Relaxed crystal structures

Rb2S (Fm-3m), relaxed in PBE:
{"group": "Fm-3m", "cell": {"a": 7.833}, "sites": [["Rb", "8c", 0.25, 0.25, 0.25], ["S", "4a", 0, 0, 0]]}

Rb2PtS2 (Immm), relaxed in PBE:
{"group": "Immm", "cell": {"a": 10.012, "b": 7.379, "c": 3.688}, "sites": [["Pt", "2a", 0, 0, 0], ["S", "4h", 0, 0.2067, 0.5], ["Rb", "4f", 0.1923, 0.5, 0]]}

RbCaAs (P4/nmm), relaxed in PBE:
{"group": "P4/nmm", "origin": 2, "cell": {"a": 5.176, "c": 8.002}, "sites": [["Ca", "2a", 0.75, 0.25, 0], ["As", "2c", 0.25, 0.25, 0.1845], ["Rb", "2c", 0.25, 0.25, 0.6271]]}

Rb2SiAs2 (Ibam), relaxed in PBE:
{"group": "Ibam", "cell": {"a": 7.399, "b": 13.975, "c": 6.476}, "sites": [["Si", "4a", 0, 0, 0.25], ["As", "8j", 0.1578, 0.0967, 0], ["Rb", "8j", 0.1665, 0.3563, 0]]}

RbAgTe (P4/nmm), relaxed in PBE:
{"group": "P4/nmm", "origin": 2, "cell": {"a": 4.959, "c": 8.261}, "sites": [["Ag", "2a", 0.75, 0.25, 0], ["Te", "2c", 0.25, 0.25, 0.1972], ["Rb", "2c", 0.25, 0.25, 0.6699]]}

Rb2LiAgTe2 (P-4m2), relaxed in PBE:
{"group": "P-4m2", "cell": {"a": 4.957, "c": 8.162}, "sites": [["Ag", "1a", 0, 0, 0], ["Li", "1b", 0.5, 0.5, 0], ["Te", "2g", 0, 0.5, 0.193], ["Rb", "2g", 0, 0.5, 0.6672]]}

RbAuTe (Pmma), relaxed in PBE:
{"group": "Pmma", "cell": {"a": 5.987, "b": 5.258, "c": 7.393}, "sites": [["Au", "2a", 0, 0, 0], ["Te", "2e", 0.25, 0, 0.2949], ["Rb", "2f", 0.25, 0.5, 0.7126]]}

RbAuSe (Cmcm), relaxed in PBE:
{"group": "Cmcm", "cell": {"a": 6.943, "b": 8.42, "c": 7.29}, "sites": [["Au", "4a", 0, 0, 0], ["Se", "4c", 0, 0.1946, 0.25], ["Rb", "4c", 0, 0.6351, 0.25]]}

Rb2LiCuTe2 (P-4m2), relaxed in PBE:
{"group": "P-4m2", "cell": {"a": 4.824, "c": 8.058}, "sites": [["Cu", "1a", 0, 0, 0], ["Li", "1b", 0.5, 0.5, 0], ["Te", "2g", 0, 0.5, 0.1787], ["Rb", "2g", 0, 0.5, 0.6683]]}

Rb2NaAgTe2 (P-4m2), relaxed in PBE:
{"group": "P-4m2", "cell": {"a": 5.074, "c": 8.285}, "sites": [["Ag", "1a", 0, 0, 0], ["Na", "1b", 0.5, 0.5, 0], ["Te", "2g", 0, 0.5, 0.2041], ["Rb", "2g", 0, 0.5, 0.6655]]}

Rb2NaAgTe2 (Pccm), relaxed in PBE:
{"group": "Pccm", "cell": {"a": 7.215, "b": 8.252, "c": 7.231}, "sites": [["Ag", "2e", 0, 0, 0.25], ["Na", "2f", 0.5, 0, 0.25], ["Te", "4q", 0.2346, 0.2032, 0], ["Rb", "4q", 0.2444, 0.6651, 0]]}
